Relaxed structures: P42/mnm IrO2(101) on Cmcm BaPdS2(010)

3 cells of IrO2(101) on 2 of BaPdS2(010), with [10-1] along [001]; the film is strained by +2.4% and +1.1% in the plane and −1.3% along its normal. The learned potential PET-MAD placed the film on the substrate, for up to three pairs of terminations. DFT then relaxed up to 6 Å on each side of the interface, with the rest of the substrate held and the rest of the film rigid, and the same atoms of each slab alone.

The interface (20 Ba, 30 Ir, 60 O, 20 Pd and 40 S atoms), relaxed in r2SCAN+rVV10:
170
Lattice="5.6048 0 0 0 13.5542 0 0 0 51.2" pbc="T T F"
Ba 1.395 3.394 6.697
Ba 1.395 10.171 6.697
S 4.201 1.616 7.03
S 4.202 5.174 7.033
S 4.201 8.393 7.03
S 4.202 11.952 7.033
Pd 2.806 0.006 8.084
Pd 5.601 0.007 8.081
Pd 2.806 6.783 8.084
Pd 5.601 6.784 8.081
S 1.401 1.62 9.151
S 1.4 5.168 9.152
S 1.401 8.397 9.151
S 1.4 11.945 9.152
Ba 4.206 3.389 9.728
Ba 4.206 10.166 9.728
Ba 1.401 0 11.855
Ba 1.401 6.777 11.855
S 4.204 1.78 12.431
S 4.204 4.997 12.431
S 4.204 8.557 12.431
S 4.204 11.774 12.431
Pd 0 3.389 13.46
Pd 2.802 3.389 13.46
Pd 0 10.166 13.46
Pd 2.802 10.166 13.46
S 1.401 1.78 14.488
S 1.401 4.997 14.488
S 1.401 8.557 14.488
S 1.401 11.774 14.488
Ba 4.204 0 15.064
Ba 4.204 6.777 15.064
Ba 1.401 3.389 17.188
Ba 1.401 10.166 17.188
S 4.204 1.609 17.765
S 4.204 5.168 17.765
S 4.204 8.386 17.765
S 4.204 11.945 17.765
Pd 0 0 18.793
Pd 2.802 0 18.793
Pd 0 6.777 18.793
Pd 2.802 6.777 18.793
S 1.401 1.609 19.821
S 1.401 5.168 19.821
S 1.401 8.386 19.821
S 1.401 11.945 19.821
Ba 4.204 3.389 20.398
Ba 4.204 10.166 20.398
Ba 1.401 0 22.521
Ba 1.401 6.777 22.521
S 4.204 1.78 23.098
S 4.204 4.997 23.098
S 4.204 8.557 23.098
S 4.204 11.774 23.098
Pd 0 3.389 24.126
Pd 2.802 3.389 24.126
Pd 0 10.166 24.126
Pd 2.802 10.166 24.126
S 1.401 1.78 25.154
S 1.401 4.997 25.154
S 1.401 8.557 25.154
S 1.401 11.774 25.154
Ba 4.204 0 25.731
Ba 4.204 6.777 25.731
Ba 1.363 10.113 27.814
Ba 1.414 3.409 27.894
S 4.207 1.672 28.276
S 4.212 12 28.386
S 4.197 8.37 28.501
S 4.181 5.262 28.552
Pd 2.82 0.026 29.464
Pd 5.585 0.036 29.474
Pd 2.783 6.891 29.692
Pd 5.586 6.867 29.706
S 1.385 11.991 30.252
S 1.344 8.578 30.506
S 1.443 1.44 30.804
Ba 4.232 3.2 30.765
Ba 4.091 10.341 31.018
S 1.45 5.419 31.074
O 5.476 7.033 32.795
O 2.795 7.516 32.806
O 2.806 11.925 32.813
O 5.502 2.604 32.881
O 2.756 3.077 32.872
O 5.529 11.497 32.853
Ir 1.508 6.22 33.404
Ir 1.518 1.72 33.457
Ir 4.303 8.242 33.606
Ir 1.502 10.691 33.57
Ir 4.31 12.833 33.578
Ir 4.293 3.9 33.703
O 0.377 0.245 34.242
O 3.166 0.748 34.236
O 0.365 4.822 34.317
O 3.14 5.328 34.291
O 0.348 9.255 34.316
O 3.149 9.733 34.308
O 1.765 2.471 35.312
O 1.739 7.015 35.311
O 1.806 11.538 35.325
O 4.624 2.989 35.385
O 4.554 7.601 35.441
O 4.596 12.069 35.352
Ir 3.408 1.605 36.051
Ir 0.636 3.908 36.084
Ir 3.383 6.164 36.081
Ir 0.623 8.419 36.098
Ir 3.425 10.646 36.071
Ir 0.627 12.95 36.054
O 2.261 0.233 36.838
O 5.062 0.759 36.846
O 2.258 4.758 36.845
O 5.054 5.291 36.85
O 2.266 9.27 36.851
O 5.069 9.811 36.857
O 0.843 12.066 37.846
O 3.635 2.482 37.85
O 0.846 3.021 37.855
O 3.632 7.002 37.876
O 0.847 7.542 37.867
O 3.646 11.534 37.856
Ir 5.285 1.631 38.621
Ir 2.482 3.891 38.621
Ir 5.285 6.149 38.621
Ir 2.482 8.409 38.621
Ir 5.285 10.668 38.621
Ir 2.482 12.927 38.621
O 4.118 0.245 39.395
O 1.323 0.753 39.398
O 4.118 4.763 39.395
O 1.323 5.271 39.398
O 4.118 9.282 39.395
O 1.323 9.79 39.398
O 5.509 2.494 40.4
O 2.707 3.026 40.402
O 5.509 7.012 40.4
O 2.707 7.544 40.402
O 5.509 11.53 40.4
O 2.707 12.062 40.402
Ir 1.551 1.653 41.184
Ir 4.354 3.868 41.184
Ir 1.551 6.171 41.184
Ir 4.354 8.386 41.184
Ir 1.551 10.689 41.184
Ir 4.354 12.904 41.184
O 0.401 0.222 41.917
O 3.204 0.78 41.917
O 0.401 4.74 41.917
O 3.204 5.298 41.917
O 0.401 9.258 41.917
O 3.204 9.816 41.917
O 1.808 2.525 42.961
O 4.611 2.993 42.963
O 1.808 7.043 42.961
O 4.611 7.511 42.963
O 1.808 11.561 42.961
O 4.611 12.03 42.963
Ir 3.48 1.504 43.704
Ir 0.676 4.014 43.704
Ir 3.48 6.022 43.704
Ir 0.676 8.532 43.704
Ir 3.48 10.54 43.704
Ir 0.676 13.05 43.704
O 2.227 0.28 44.477
O 5.033 0.735 44.477
O 2.227 4.798 44.477
O 5.033 5.253 44.477
O 2.227 9.316 44.477
O 5.033 9.771 44.477

The strained slab of P42/mnm IrO2(101) alone (30 Ir and 60 O atoms), relaxed in r2SCAN+rVV10:
90
Lattice="5.6048 0 0 0 13.5542 0 0 0 25.6" pbc="T T F"
O 5.539 2.526 7.01
O 2.736 2.973 7.009
O 5.539 7.044 7.01
O 2.736 7.492 7.009
O 5.539 11.562 7.01
O 2.736 12.009 7.009
Ir 1.475 1.733 7.747
Ir 4.277 3.764 7.747
Ir 1.476 6.251 7.747
Ir 4.277 8.282 7.746
Ir 1.475 10.769 7.746
Ir 4.277 12.8 7.746
O 0.339 0.256 8.467
O 3.142 0.723 8.467
O 0.34 4.774 8.467
O 3.142 5.241 8.467
O 0.339 9.292 8.467
O 3.142 9.759 8.467
O 1.782 2.479 9.529
O 4.584 3.018 9.53
O 1.782 6.998 9.529
O 4.584 7.536 9.529
O 1.782 11.515 9.529
O 4.584 12.054 9.529
Ir 3.415 1.596 10.25
Ir 0.612 3.901 10.25
Ir 3.415 6.114 10.25
Ir 0.612 8.419 10.25
Ir 3.415 10.632 10.25
Ir 0.612 12.937 10.25
O 2.253 0.225 11.031
O 5.056 0.754 11.031
O 2.253 4.744 11.031
O 5.056 5.272 11.031
O 2.253 9.262 11.031
O 5.056 9.79 11.031
O 3.64 2.482 12.036
O 0.838 3.015 12.036
O 3.64 7 12.036
O 0.838 7.533 12.036
O 3.64 11.518 12.036
O 0.838 12.051 12.036
Ir 5.28 1.619 12.802
Ir 2.477 3.878 12.802
Ir 5.28 6.137 12.802
Ir 2.477 8.396 12.802
Ir 5.28 10.655 12.802
Ir 2.477 12.915 12.802
O 4.113 0.233 13.576
O 1.318 0.741 13.579
O 4.113 4.751 13.576
O 1.318 5.259 13.579
O 4.113 9.269 13.576
O 1.318 9.777 13.579
O 5.504 2.481 14.58
O 2.702 3.013 14.582
O 5.504 6.999 14.58
O 2.702 7.531 14.582
O 5.504 11.517 14.58
O 2.702 12.049 14.582
Ir 1.546 1.64 15.364
Ir 4.349 3.855 15.364
Ir 1.546 6.158 15.364
Ir 4.349 8.373 15.364
Ir 1.546 10.676 15.364
Ir 4.349 12.891 15.364
O 0.396 0.209 16.098
O 3.199 0.767 16.098
O 0.396 4.727 16.098
O 3.199 5.285 16.098
O 0.396 9.245 16.098
O 3.199 9.803 16.098
O 1.803 2.512 17.142
O 4.606 2.981 17.144
O 1.803 7.031 17.142
O 4.606 7.499 17.144
O 1.803 11.549 17.142
O 4.606 12.017 17.144
Ir 3.476 1.492 17.885
Ir 0.671 4.002 17.884
Ir 3.476 6.01 17.885
Ir 0.671 8.52 17.884
Ir 3.476 10.528 17.885
Ir 0.671 13.038 17.884
O 2.222 0.268 18.657
O 5.028 0.722 18.657
O 2.222 4.786 18.657
O 5.028 5.24 18.657
O 2.222 9.304 18.657
O 5.028 9.758 18.657
